Relaxed point defects in Ti5Si4 (P41212)

Each is one defect in a periodic cell, named by the atoms that it adds and removes. Nearby atoms may have rearranged, and its site needn't be the most stable one. Unless it was free, the lattice is the bulk crystal's, which may come from another functional.

One Ti vacancy (Si32Ti39), relaxed in r2SCAN:
71
Lattice="6.6844 6.6844 0 -6.6844 6.6844 0 0 0 12.1566" pbc="T T T"
Ti 1.119 7.814 0.012
Ti -3.416 5.655 0.386
Ti 3.336 5.662 0.425
Si 1.266 3.684 0.814
Si 1.343 10.326 0.757
Si 5.296 7.617 0.942
Si -1.315 7.47 0.959
Ti -3.362 9.016 1.546
Ti 0.026 12.364 1.478
Ti 3.34 9.058 1.573
Si -1.893 4.393 2.022
Si -1.95 10.953 2.103
Si -4.696 6.997 2.273
Si 1.904 6.951 2.276
Ti 0.02 2.301 2.645
Ti 0.019 9.018 2.628
Ti -4.478 4.495 3.027
Ti 2.226 4.503 3.043
Ti 4.365 6.669 3.414
Ti -2.365 6.676 3.458
Si -0.24 4.75 3.732
Si -0.297 11.367 3.811
Si -4.28 8.651 3.978
Si 2.418 8.663 3.958
Ti -2.288 3.412 4.444
Ti -2.338 10.061 4.536
Ti -5.684 6.664 4.603
Ti 1.038 6.692 4.655
Si -0.956 1.385 5.121
Si -0.936 8.076 5.122
Si -3.64 5.343 5.308
Si 3.048 5.352 5.319
Ti 1.025 3.374 5.667
Ti 1.044 10.048 5.687
Ti -1.134 5.545 6.052
Ti 5.546 5.547 6.078
Ti -3.321 7.723 6.458
Ti 3.368 7.721 6.461
Si -1.344 3.047 6.82
Si -1.323 9.723 6.851
Si -5.31 5.734 7.019
Si 1.382 5.721 7.034
Ti -0.029 1.007 7.546
Ti -3.322 4.34 7.637
Ti 3.377 4.332 7.638
Ti -0.021 7.675 7.557
Si 1.97 2.39 8.185
Si 1.968 9.066 8.174
Si -2.01 6.378 8.33
Si 4.674 6.38 8.353
Ti -0.024 4.359 8.708
Ti -0.022 11.059 8.736
Ti -2.197 2.199 9.113
Ti -2.198 8.876 9.126
Ti -4.369 6.707 9.517
Ti 2.31 6.689 9.533
Si 0.304 1.999 9.877
Si 0.308 8.693 9.888
Si -2.397 4.725 10.058
Si 4.288 4.706 10.067
Ti 2.322 3.326 10.64
Ti -0.996 6.718 10.639
Ti 2.343 10.005 10.581
Ti 5.673 6.711 10.675
Si 0.911 5.316 11.245
Si 0.931 11.985 11.207
Si -3.018 8.016 11.412
Si 3.637 8.03 11.397
Ti -1.046 3.266 11.714
Ti -1.038 9.99 11.783
Ti 1.142 1.146 12.154

One Si vacancy (Si31Ti40), relaxed in r2SCAN:
71
Lattice="6.6844 6.6844 0 -6.6844 6.6844 0 0 0 12.1566" pbc="T T T"
Ti -3.363 5.642 0.387
Ti 3.295 5.649 0.381
Si 1.306 3.629 0.731
Si 1.324 10.337 0.768
Si -1.39 7.639 0.941
Si 5.295 7.649 0.936
Ti 0.019 5.683 1.471
Ti -3.385 9.036 1.543
Ti 0.014 12.382 1.463
Ti 3.303 9.038 1.563
Si -1.982 4.302 2.123
Si -1.977 10.986 2.093
Si -4.699 7.001 2.24
Si 2.007 6.985 2.272
Ti 0.011 2.315 2.648
Ti 0.02 8.998 2.647
Ti -4.493 4.496 3.044
Ti 2.194 4.48 3.026
Ti -2.323 6.671 3.424
Ti 4.38 6.673 3.445
Si -0.301 4.677 3.806
Si -0.308 11.367 3.806
Si -4.293 8.649 3.964
Si 2.394 8.655 3.983
Ti -2.331 3.358 4.546
Ti -2.338 10.051 4.513
Ti -5.679 6.655 4.597
Ti 1.011 6.656 4.601
Si -0.941 8.057 5.129
Si -0.933 1.365 5.188
Si -3.633 5.349 5.313
Si 3.052 5.348 5.306
Ti 1.046 3.365 5.675
Ti 1.042 10.056 5.695
Ti -1.125 5.532 6.081
Ti -1.132 12.225 6.1
Ti -3.295 7.71 6.464
Ti 3.36 7.713 6.478
Si -1.324 9.721 6.845
Si -1.294 3.026 6.884
Si -5.291 5.736 7.025
Si 1.392 5.734 7.018
Ti -0.002 7.69 7.546
Ti -3.287 4.338 7.639
Ti 3.378 4.335 7.636
Ti 0.015 0.993 7.681
Si 1.985 2.363 8.16
Si 1.994 9.079 8.193
Si -1.964 6.376 8.342
Si 4.673 6.403 8.373
Ti -0.015 4.418 8.714
Ti -0.017 11.051 8.731
Ti -2.188 8.874 9.116
Ti -2.17 2.194 9.16
Ti -4.274 6.616 9.491
Ti 2.3 6.71 9.515
Si 0.309 8.695 9.883
Si -2.356 4.703 10.053
Si 4.239 4.704 10.074
Ti 2.243 3.234 10.521
Ti 2.352 10.007 10.606
Ti -1.006 6.726 10.681
Ti 5.659 6.694 10.691
Si 0.916 5.272 11.191
Si 0.95 12.004 11.19
Si -3.072 8.011 11.376
Si 3.644 8.026 11.4
Ti -1.041 10.005 11.757
Ti -1.115 3.361 11.858
Ti 1.093 1.147 12.09
Ti 1.134 7.824 12.155
